Relaxed crystal structures

LiMgNiGe (F-43m), relaxed in r2SCAN:
{"group": "F-43m", "cell": {"a": 5.969}, "sites": [["Li", "4a", 0, 0, 0], ["Mg", "4c", 0.25, 0.25, 0.25], ["Ni", "4b", 0.5, 0.5, 0.5], ["Ge", "4d", 0.75, 0.75, 0.75]]}

Na3SrNiGe (P4/nmm), relaxed in r2SCAN:
{"group": "P4/nmm", "origin": 2, "cell": {"a": 4.145, "c": 21.294}, "sites": [["Ni", "2a", 0.75, 0.25, 0], ["Ge", "2c", 0.25, 0.25, 0.0541], ["Sr", "2c", 0.25, 0.25, 0.8836], ["Na", "2c", 0.25, 0.25, 0.2458], ["Na", "2c", 0.25, 0.25, 0.6535], ["Na", "2c", 0.25, 0.25, 0.449]]}

Na3CaNiGe (P4/nmm), relaxed in r2SCAN:
{"group": "P4/nmm", "origin": 2, "cell": {"a": 4.1, "c": 20.237}, "sites": [["Ni", "2a", 0.75, 0.25, 0], ["Ge", "2c", 0.25, 0.25, 0.0607], ["Ca", "2c", 0.25, 0.25, 0.8909], ["Na", "2c", 0.25, 0.25, 0.2288], ["Na", "2c", 0.25, 0.25, 0.6642], ["Na", "2c", 0.25, 0.25, 0.4458]]}

Na3BaNiGe (P4/nmm), relaxed in r2SCAN:
{"group": "P4/nmm", "origin": 2, "cell": {"a": 4.195, "c": 21.974}, "sites": [["Ni", "2a", 0.75, 0.25, 0], ["Ge", "2c", 0.25, 0.25, 0.0495], ["Ba", "2c", 0.25, 0.25, 0.8775], ["Na", "2c", 0.25, 0.25, 0.2618], ["Na", "2c", 0.25, 0.25, 0.6432], ["Na", "2c", 0.25, 0.25, 0.4526]]}

K3SrNiGe (P4/nmm), relaxed in r2SCAN:
{"group": "P4/nmm", "origin": 2, "cell": {"a": 4.212, "c": 31.485}, "sites": [["Ni", "2a", 0.75, 0.25, 0], ["Ge", "2c", 0.25, 0.25, 0.0356], ["Sr", "2c", 0.25, 0.25, 0.9228], ["K", "2c", 0.25, 0.25, 0.1929], ["K", "2c", 0.25, 0.25, 0.6831], ["K", "2c", 0.25, 0.25, 0.4389]]}

Na3SrNiGe (P4/nmm), relaxed in PBEsol:
{"group": "P4/nmm", "origin": 2, "cell": {"a": 4.133, "c": 20.513}, "sites": [["Ni", "2a", 0.75, 0.25, 0], ["Ge", "2c", 0.25, 0.25, 0.0566], ["Sr", "2c", 0.25, 0.25, 0.8825], ["Na", "2c", 0.25, 0.25, 0.2431], ["Na", "2c", 0.25, 0.25, 0.6549], ["Na", "2c", 0.25, 0.25, 0.4485]]}

Na3SrNiGe (P21/m), relaxed in r2SCAN:
{"group": "P2_1/m", "cell": {"a": 5.693, "b": 4.105, "c": 15.562, "beta": 95.38}, "sites": [["Ni", "2e", 0.1101, 0.25, 0.0286], ["Ge", "2e", 0.1627, 0.75, 0.0968], ["Sr", "2e", 0.6485, 0.25, 0.0998], ["Na", "2e", 0.189, 0.25, 0.249], ["Na", "2e", 0.7089, 0.75, 0.3291], ["Na", "2e", 0.2419, 0.75, 0.468]]}

Na3SrNiGe (P-3m1), relaxed in r2SCAN:
{"group": "P-3m1", "cell": {"a": 4.001, "c": 28.772}, "sites": [["Ni", "2d", "1/3", "2/3", 0.969], ["Ge", "2d", "1/3", "2/3", 0.0481], ["Sr", "2c", 0, 0, 0.1195], ["Na", "2d", "1/3", "2/3", 0.2383], ["Na", "2c", 0, 0, 0.3437], ["Na", "2d", "1/3", "2/3", 0.5522]]}
